Relaxed structures: Pm-3m LaAlO3(100) on P4/nmm SnO(001)

4 cells of LaAlO3(100) on 4 of SnO(001), with [001] along [100]; the film is strained by +0.6% and +0.6% in the plane and −0.2% along its normal. The learned potential PET-MAD placed the film on the substrate, for up to three pairs of terminations. DFT then relaxed up to 6 Å on each side of the interface, with the rest of the substrate held and the rest of the film rigid, and the same atoms of each slab alone.

The strained slab of Pm-3m LaAlO3(100) alone (20 Al, 20 La and 60 O atoms), relaxed in r2SCAN+rVV10:
100
Lattice="7.5945 0 0 0 7.5945 0 0 0 32" pbc="T T F"
O 3.672 5.767 6.816
La 3.672 4.024 8.044
O 1.736 1.582 8.159
O 5.608 1.583 8.16
La 3.671 7.501 8.163
O 1.402 5.369 8.291
O 5.941 5.369 8.291
La 7.468 7.287 8.421
La 7.468 3.533 8.453
O 3.672 5.58 9.916
Al 1.812 1.653 10.097
Al 5.531 1.652 10.097
O 7.469 1.735 10.145
O 1.862 3.538 10.13
O 5.481 3.537 10.131
O 1.649 7.334 10.141
O 5.694 7.334 10.14
O 3.671 1.515 10.211
Al 1.748 5.438 10.155
Al 5.596 5.437 10.155
O 7.469 5.349 10.413
O 1.746 1.638 12.027
O 5.596 1.637 12.027
La 3.672 3.514 12.016
O 1.901 5.435 12.024
O 5.441 5.436 12.024
La 3.671 7.328 12.034
La 7.469 3.501 12.073
La 7.469 7.356 12.056
Al 1.773 1.631 13.918
O 3.671 1.631 13.918
Al 5.571 1.631 13.918
O 7.469 1.631 13.918
O 1.776 3.53 13.918
O 5.573 3.53 13.918
Al 1.773 5.429 13.918
O 3.671 5.428 13.918
Al 5.571 5.429 13.918
O 7.469 5.428 13.918
O 1.776 7.327 13.918
O 5.573 7.327 13.918
O 1.772 1.632 15.801
O 5.57 1.632 15.801
La 3.672 3.53 15.801
La 7.47 3.53 15.801
O 1.772 5.429 15.801
O 5.57 5.429 15.801
La 3.672 7.327 15.801
La 7.47 7.327 15.801
Al 1.773 1.631 17.684
O 3.671 1.631 17.684
Al 5.571 1.631 17.684
O 7.469 1.631 17.684
O 1.776 3.53 17.684
O 5.573 3.53 17.684
Al 1.773 5.429 17.684
O 3.671 5.428 17.684
Al 5.571 5.429 17.684
O 7.469 5.428 17.684
O 1.776 7.327 17.684
O 5.573 7.327 17.684
O 1.772 1.632 19.567
O 5.57 1.632 19.567
La 3.672 3.53 19.567
La 7.47 3.53 19.567
O 1.772 5.429 19.567
O 5.57 5.429 19.567
La 3.672 7.327 19.567
La 7.47 7.327 19.567
O 3.672 5.429 21.299
Al 1.767 1.63 21.422
Al 5.577 1.63 21.422
O 7.469 1.632 21.414
O 1.762 3.522 21.444
O 5.585 3.521 21.443
Al 1.803 5.428 21.44
Al 5.541 5.427 21.439
O 1.757 7.334 21.443
O 5.59 7.333 21.443
O 3.672 1.628 21.474
O 7.469 5.424 21.562
O 1.718 1.629 23.323
O 5.624 1.629 23.323
La 7.469 3.45 23.339
La 3.672 3.465 23.346
O 2.038 5.426 23.314
O 5.303 5.426 23.314
La 3.673 7.393 23.348
La 7.469 7.41 23.34
O 7.469 5.431 24.912
Al 1.59 5.429 25.045
Al 5.754 5.428 25.045
O 3.671 1.633 25.118
Al 1.802 1.631 25.156
Al 5.54 1.631 25.157
O 7.468 1.63 25.199
O 1.895 3.643 25.204
O 5.449 3.643 25.207
O 1.897 7.213 25.207
O 5.445 7.211 25.207

The interface (20 Al, 20 La, 100 O and 40 Sn atoms), relaxed in r2SCAN+rVV10:
180
Lattice="7.5945 0 0 0 7.5945 0 0 0 56" pbc="T T F"
Sn 3.792 1.901 6.569
Sn 7.59 1.901 6.569
Sn 3.792 5.698 6.569
Sn 7.59 5.698 6.569
O 3.792 0.004 7.731
O 7.589 0.004 7.731
O 1.893 1.902 7.731
O 5.69 1.902 7.731
O 3.792 3.801 7.731
O 7.589 3.801 7.731
O 1.893 5.699 7.731
O 5.69 5.699 7.731
Sn 1.894 0.003 8.884
Sn 5.692 0.003 8.884
Sn 1.894 3.801 8.884
Sn 5.692 3.801 8.884
Sn 0 1.899 11.475
Sn 3.797 1.899 11.475
Sn 0 5.696 11.475
Sn 3.797 5.696 11.475
O 0 0 12.627
O 3.797 0 12.627
O 1.899 1.899 12.627
O 5.696 1.899 12.627
O 0 3.797 12.627
O 3.797 3.797 12.627
O 1.899 5.696 12.627
O 5.696 5.696 12.627
Sn 1.899 0 13.778
Sn 5.696 0 13.778
Sn 1.899 3.797 13.778
Sn 5.696 3.797 13.778
Sn 0 1.899 16.246
Sn 3.797 1.899 16.246
Sn 0 5.696 16.246
Sn 3.797 5.696 16.246
O 0 0 17.397
O 3.797 0 17.397
O 1.899 1.899 17.397
O 5.696 1.899 17.397
O 0 3.797 17.397
O 3.797 3.797 17.397
O 1.899 5.696 17.397
O 5.696 5.696 17.397
Sn 1.899 0 18.549
Sn 5.696 0 18.549
Sn 1.899 3.797 18.549
Sn 5.696 3.797 18.549
Sn 0 1.899 21.016
Sn 3.797 1.899 21.016
Sn 0 5.696 21.016
Sn 3.797 5.696 21.016
O 0 0 22.168
O 3.797 0 22.168
O 1.899 1.899 22.168
O 5.696 1.899 22.168
O 0 3.797 22.168
O 3.797 3.797 22.168
O 1.899 5.696 22.168
O 5.696 5.696 22.168
Sn 1.899 0 23.32
Sn 5.696 0 23.32
Sn 1.899 3.797 23.32
Sn 5.696 3.797 23.32
Sn 0.003 1.896 25.838
Sn 3.8 1.896 25.831
Sn 0.002 5.698 25.835
Sn 3.799 5.699 25.827
O 1.902 1.905 26.98
O 5.698 1.905 26.98
O 0.004 3.798 26.988
O 3.801 3.799 26.974
O 1.901 5.689 26.979
O 5.697 5.69 26.979
O 0.003 7.593 26.987
O 3.801 7.593 26.965
Sn 1.906 0 28.122
Sn 5.694 0.001 28.122
Sn 1.912 3.797 28.122
Sn 5.689 3.797 28.122
O 0.01 0.002 31.031
Al 1.94 0.002 31.046
Al 5.674 0.001 31.046
O 2.037 2.007 31.014
O 5.578 2.005 31.014
O 2.036 5.591 31.014
O 5.579 5.589 31.015
O 3.807 0.001 31.137
Al 1.729 3.799 31.131
Al 5.885 3.797 31.131
O 0.01 3.798 31.29
O 1.848 0.001 32.891
O 5.767 0.001 32.891
La 0.01 1.824 32.872
La 3.807 1.841 32.871
O 2.171 3.798 32.876
O 5.443 3.799 32.877
La 0.01 5.773 32.871
La 3.807 5.757 32.87
O 0.011 3.801 34.642
O 3.808 0.004 34.743
Al 1.901 0.001 34.793
Al 5.715 0.001 34.793
O 1.889 1.896 34.77
O 5.726 1.896 34.771
Al 1.94 3.799 34.771
Al 5.677 3.799 34.771
O 1.896 5.701 34.771
O 5.719 5.701 34.771
O 0.011 7.593 34.808
O 3.809 3.795 34.908
O 1.908 0.001 36.659
O 5.706 0.001 36.659
La 0.011 1.9 36.659
La 3.808 1.9 36.659
O 1.908 3.798 36.659
O 5.706 3.798 36.659
La 0.011 5.697 36.659
La 3.808 5.697 36.659
O 0.01 0.001 38.542
Al 1.909 0.001 38.542
O 3.807 0.001 38.542
Al 5.707 0.001 38.542
O 1.912 1.9 38.542
O 5.709 1.9 38.542
O 0.01 3.798 38.542
Al 1.909 3.798 38.542
O 3.807 3.798 38.542
Al 5.707 3.798 38.542
O 1.912 5.697 38.542
O 5.709 5.697 38.542
O 1.908 0.001 40.425
O 5.706 0.001 40.425
La 0.011 1.9 40.425
La 3.808 1.9 40.425
O 1.908 3.798 40.425
O 5.706 3.798 40.425
La 0.011 5.697 40.425
La 3.808 5.697 40.425
O 0.01 0.001 42.308
Al 1.909 0.001 42.309
O 3.807 0.001 42.308
Al 5.707 0.001 42.309
O 1.912 1.9 42.309
O 5.709 1.9 42.309
O 0.01 3.798 42.308
Al 1.909 3.798 42.309
O 3.807 3.798 42.308
Al 5.707 3.798 42.309
O 1.912 5.697 42.309
O 5.709 5.697 42.309
O 5.739 0.002 44.191
La 0.008 1.863 44.164
La 3.806 1.889 44.198
O 2.041 3.799 44.189
O 5.574 3.796 44.188
La 0.009 5.739 44.165
La 3.806 5.714 44.198
O 1.875 7.594 44.19
O 0.01 3.792 45.781
O 3.805 7.59 45.994
O 0.008 0.003 46.093
Al 1.95 0.001 46.13
Al 5.662 0.001 46.131
O 1.9 1.901 46.075
O 5.716 1.901 46.083
Al 1.882 3.798 46.05
Al 5.733 3.798 46.05
O 1.892 5.695 46.08
O 5.724 5.696 46.077
O 3.808 3.801 46.284
La 0.013 1.938 47.784
La 0.014 5.666 47.784
O 1.522 3.796 47.905
O 6.087 3.804 47.906
O 1.895 0.009 48.05
La 3.807 2.055 48.06
La 3.818 5.536 48.061
O 5.706 7.591 48.053
O 3.808 3.796 49.341

The strained slab of Pm-3m LaAlO3(100) alone (20 Al, 20 La and 60 O atoms), relaxed in r2SCAN+rVV10:
100
Lattice="7.5945 0 0 0 7.5945 0 0 0 32" pbc="T T F"
O 0.017 0.005 6.846
O 2.042 2.021 6.828
O 5.585 2.021 6.828
O 2.042 5.58 6.829
O 5.586 5.581 6.829
Al 1.945 0.007 6.877
O 3.814 0.004 6.929
Al 5.683 0.006 6.877
Al 1.731 3.801 6.987
Al 5.897 3.801 6.986
O 0.017 3.8 7.13
O 1.861 0.004 8.711
O 5.767 0.004 8.711
La 0.017 1.826 8.695
La 3.814 1.844 8.686
O 2.184 3.8 8.718
O 5.444 3.8 8.718
La 0.017 5.779 8.691
La 3.814 5.76 8.683
O 0.017 3.804 10.469
O 0.016 0 10.622
Al 1.909 0.003 10.616
O 3.814 0.007 10.562
Al 5.719 0.003 10.616
O 1.895 1.897 10.592
O 5.733 1.897 10.592
Al 1.946 3.801 10.598
Al 5.682 3.801 10.598
O 1.903 5.705 10.592
O 5.726 5.705 10.592
O 3.814 3.797 10.738
O 1.915 0.004 12.479
O 5.712 0.004 12.479
La 0.017 1.902 12.479
La 3.814 1.902 12.479
O 1.915 3.801 12.479
O 5.712 3.801 12.479
La 0.017 5.7 12.479
La 3.814 5.7 12.479
O 0.016 0.003 14.362
Al 1.916 0.004 14.362
O 3.814 0.003 14.362
Al 5.713 0.004 14.362
O 1.918 1.903 14.363
O 5.715 1.903 14.363
O 0.016 3.801 14.362
Al 1.916 3.801 14.362
O 3.814 3.801 14.362
Al 5.713 3.801 14.362
O 1.918 5.7 14.363
O 5.715 5.7 14.363
O 1.915 0.004 16.246
O 5.712 0.004 16.246
La 0.017 1.902 16.246
La 3.814 1.902 16.246
O 1.915 3.801 16.246
O 5.712 3.801 16.246
La 0.017 5.7 16.246
La 3.814 5.7 16.246
O 0.016 0.003 18.129
Al 1.916 0.004 18.129
O 3.814 0.003 18.129
Al 5.713 0.004 18.129
O 1.918 1.903 18.129
O 5.715 1.903 18.129
O 0.016 3.801 18.129
Al 1.916 3.801 18.129
O 3.814 3.801 18.129
Al 5.713 3.801 18.129
O 1.918 5.7 18.129
O 5.715 5.7 18.129
O 1.881 0.002 20.01
O 5.745 0.004 20.011
La 0.014 1.866 19.985
La 3.812 1.891 20.018
O 2.047 3.802 20.009
O 5.581 3.799 20.008
La 0.015 5.741 19.985
La 3.813 5.716 20.018
O 0.017 3.795 21.601
O 3.812 7.593 21.814
O 0.014 0.005 21.914
O 1.907 1.903 21.895
O 5.722 1.904 21.903
Al 1.889 3.801 21.87
Al 5.74 3.801 21.87
O 1.898 5.698 21.9
O 5.731 5.699 21.897
Al 1.956 0.004 21.95
Al 5.668 0.004 21.951
O 3.814 3.804 22.104
La 0.019 1.941 23.604
La 0.021 5.669 23.605
O 1.528 3.799 23.725
O 6.093 3.807 23.727
O 1.901 0.012 23.871
O 5.712 -0.001 23.873
La 3.813 2.058 23.881
La 3.824 5.539 23.881
O 3.814 3.799 25.161

The interface (20 Al, 20 La, 100 O and 40 Sn atoms), relaxed in r2SCAN+rVV10:
180
Lattice="7.5945 0 0 0 7.5945 0 0 0 57.6" pbc="T T F"
Sn 3.792 1.901 7.084
Sn 7.59 1.901 7.084
Sn 3.792 5.698 7.084
Sn 7.59 5.698 7.084
O 3.792 0.004 8.246
O 7.589 0.004 8.246
O 1.893 1.902 8.246
O 5.69 1.902 8.246
O 3.792 3.801 8.246
O 7.589 3.801 8.246
O 1.893 5.699 8.246
O 5.69 5.699 8.246
Sn 1.894 0.003 9.398
Sn 5.692 0.003 9.398
Sn 1.894 3.801 9.398
Sn 5.692 3.801 9.398
Sn 0 1.899 11.99
Sn 3.797 1.899 11.99
Sn 0 5.696 11.99
Sn 3.797 5.696 11.99
O 0 0 13.141
O 3.797 0 13.141
O 1.899 1.899 13.141
O 5.696 1.899 13.141
O 0 3.797 13.141
O 3.797 3.797 13.141
O 1.899 5.696 13.141
O 5.696 5.696 13.141
Sn 1.899 0 14.293
Sn 5.696 0 14.293
Sn 1.899 3.797 14.293
Sn 5.696 3.797 14.293
Sn 0 1.899 16.76
Sn 3.797 1.899 16.76
Sn 0 5.696 16.76
Sn 3.797 5.696 16.76
O 0 0 17.912
O 3.797 0 17.912
O 1.899 1.899 17.912
O 5.696 1.899 17.912
O 0 3.797 17.912
O 3.797 3.797 17.912
O 1.899 5.696 17.912
O 5.696 5.696 17.912
Sn 1.899 0 19.064
Sn 5.696 0 19.064
Sn 1.899 3.797 19.064
Sn 5.696 3.797 19.064
Sn 0 1.899 21.531
Sn 3.797 1.899 21.531
Sn 0 5.696 21.531
Sn 3.797 5.696 21.531
O 0 0 22.683
O 3.797 0 22.683
O 1.899 1.899 22.683
O 5.696 1.899 22.683
O 0 3.797 22.683
O 3.797 3.797 22.683
O 1.899 5.696 22.683
O 5.696 5.696 22.683
Sn 1.899 0 23.834
Sn 5.696 0 23.834
Sn 1.899 3.797 23.834
Sn 5.696 3.797 23.834
Sn 0.004 1.939 26.357
Sn 3.801 1.94 26.358
Sn 0.004 5.686 26.374
Sn 3.801 5.688 26.374
O 0.002 0.012 27.509
O 3.8 0.014 27.509
O 1.902 1.896 27.491
O 5.699 1.893 27.491
O 0.005 3.814 27.52
O 3.801 3.815 27.52
O 1.902 5.734 27.533
O 5.7 5.733 27.533
Sn 1.901 0.019 28.614
Sn 5.698 0.017 28.615
Sn 1.901 3.811 28.733
Sn 5.699 3.809 28.731
O 0.042 3.001 31.617
O 3.838 3.001 31.617
La 1.941 1.681 31.898
La 5.739 1.682 31.898
O 1.942 7.203 33.394
O 5.739 7.198 33.395
O 0.041 1.309 33.494
O 3.843 1.309 33.494
Al 0.043 3.478 33.465
Al 3.84 3.478 33.465
O 1.941 3.265 33.617
O 5.738 3.27 33.615
O 0.046 5.264 33.688
O 3.837 5.264 33.688
Al 0.043 7.059 33.693
Al 3.84 7.059 33.693
O 0.042 3.272 35.416
O 3.841 3.272 35.416
La 1.942 5.179 35.404
La 5.739 5.178 35.403
La 1.942 1.452 35.472
La 5.739 1.451 35.471
O 0.044 7.151 35.483
O 3.84 7.15 35.483
O 0.058 1.426 37.349
O 3.827 1.426 37.348
Al 0.043 3.321 37.326
O 1.942 3.332 37.312
Al 3.841 3.321 37.326
O 5.739 3.304 37.314
O 0.029 5.208 37.322
O 3.855 5.208 37.323
Al 0.043 7.109 37.345
O 1.942 7.1 37.343
Al 3.841 7.109 37.345
O 5.739 7.129 37.343
La 1.942 1.418 39.214
La 5.74 1.418 39.214
O 0.043 3.317 39.214
O 3.84 3.317 39.214
La 1.942 5.216 39.214
La 5.74 5.216 39.214
O 0.043 7.114 39.214
O 3.84 7.114 39.214
O 0.046 1.419 41.097
O 3.844 1.419 41.097
Al 0.044 3.317 41.097
O 1.942 3.317 41.097
Al 3.841 3.317 41.097
O 5.739 3.317 41.097
O 0.046 5.216 41.097
O 3.844 5.216 41.097
Al 0.044 7.114 41.097
O 1.942 7.114 41.097
Al 3.841 7.114 41.097
O 5.739 7.114 41.097
La 1.942 1.418 42.98
La 5.74 1.418 42.98
O 0.043 3.317 42.98
O 3.84 3.317 42.98
La 1.942 5.216 42.98
La 5.74 5.216 42.98
O 0.043 7.114 42.98
O 3.84 7.114 42.98
O 0.046 1.419 44.864
O 3.844 1.419 44.864
Al 0.044 3.317 44.864
O 1.942 3.317 44.863
Al 3.841 3.317 44.864
O 5.739 3.317 44.863
O 0.046 5.216 44.864
O 3.844 5.216 44.864
Al 0.044 7.114 44.864
O 1.942 7.114 44.863
Al 3.841 7.114 44.864
O 5.739 7.114 44.863
O 0.043 3.36 46.718
O 3.838 3.361 46.718
La 1.943 5.252 46.74
La 5.739 5.252 46.742
La 1.941 1.387 46.776
La 5.739 1.389 46.778
O 0.042 7.067 46.759
O 3.839 7.066 46.759
O 0.044 1.464 48.461
O 3.839 1.463 48.46
Al 0.044 3.261 48.513
Al 3.84 3.26 48.513
O 1.941 7.059 48.557
O 5.738 7.061 48.557
O 0.044 5.103 48.708
O 3.843 5.103 48.706
Al 0.042 7.283 48.699
Al 3.839 7.283 48.698
O 1.942 3.392 48.838
O 5.738 3.389 48.834
La 1.941 5.56 50.318
La 5.738 5.561 50.318
O 0.04 6.836 50.528
O 3.838 6.836 50.528

The strained slab of Pm-3m LaAlO3(100) alone (20 Al, 20 La and 60 O atoms), relaxed in r2SCAN+rVV10:
100
Lattice="7.5945 0 0 0 7.5945 0 0 0 32" pbc="T T F"
O 0.046 3.023 6.544
O 3.843 3.023 6.544
La 1.944 1.738 6.788
La 5.741 1.738 6.789
O 1.944 7.22 8.269
O 5.741 7.22 8.267
O 0.045 1.325 8.396
O 3.843 1.325 8.396
Al 0.045 3.492 8.376
Al 3.843 3.492 8.376
O 1.944 3.276 8.518
O 5.742 3.276 8.518
O 0.046 5.278 8.602
O 3.843 5.277 8.602
Al 0.045 7.076 8.583
Al 3.843 7.076 8.583
O 0.046 3.283 10.316
O 3.843 3.283 10.316
La 1.944 5.196 10.308
La 5.741 5.196 10.308
La 1.944 1.463 10.365
La 5.741 1.462 10.366
O 0.045 7.167 10.377
O 3.844 7.167 10.377
O 0.049 1.437 12.248
O 3.84 1.437 12.248
Al 0.046 3.332 12.223
O 1.944 3.334 12.21
Al 3.843 3.332 12.223
O 5.741 3.328 12.21
O 0.043 5.221 12.219
O 3.846 5.221 12.219
Al 0.046 7.122 12.241
O 1.944 7.122 12.236
Al 3.843 7.122 12.241
O 5.742 7.128 12.237
La 1.945 1.43 14.11
La 5.742 1.43 14.11
O 0.045 3.329 14.11
O 3.842 3.329 14.11
La 1.945 5.227 14.11
La 5.742 5.227 14.11
O 0.045 7.126 14.11
O 3.842 7.126 14.11
O 0.049 1.43 15.993
O 3.846 1.43 15.993
Al 0.046 3.328 15.993
O 1.944 3.328 15.993
Al 3.843 3.328 15.993
O 5.741 3.328 15.993
O 0.049 5.227 15.993
O 3.846 5.227 15.993
Al 0.046 7.126 15.993
O 1.944 7.125 15.993
Al 3.843 7.126 15.993
O 5.741 7.125 15.993
La 1.945 1.43 17.876
La 5.742 1.43 17.876
O 0.045 3.329 17.876
O 3.842 3.329 17.876
La 1.945 5.227 17.876
La 5.742 5.227 17.876
O 0.045 7.126 17.876
O 3.842 7.126 17.876
O 0.049 1.43 19.76
O 3.846 1.43 19.76
Al 0.046 3.328 19.759
O 1.944 3.328 19.759
Al 3.843 3.328 19.759
O 5.741 3.328 19.759
O 0.049 5.227 19.76
O 3.846 5.227 19.76
Al 0.046 7.126 19.759
O 1.944 7.125 19.759
Al 3.843 7.126 19.759
O 5.741 7.125 19.759
O 0.045 3.371 21.614
O 3.841 3.372 21.613
La 1.945 5.264 21.636
La 5.741 5.264 21.637
La 1.944 1.399 21.672
La 5.741 1.401 21.674
O 0.045 7.078 21.654
O 3.841 7.077 21.654
O 0.047 1.475 23.357
O 3.841 1.474 23.356
Al 0.046 3.272 23.409
Al 3.843 3.272 23.408
O 1.943 7.071 23.453
O 5.741 7.072 23.453
O 0.046 5.114 23.603
O 3.846 5.115 23.602
Al 0.044 7.295 23.595
Al 3.841 7.294 23.594
O 1.944 3.404 23.734
O 5.741 3.4 23.73
La 1.944 5.572 25.214
La 5.741 5.573 25.214
O 0.043 6.847 25.424
O 3.84 6.847 25.424
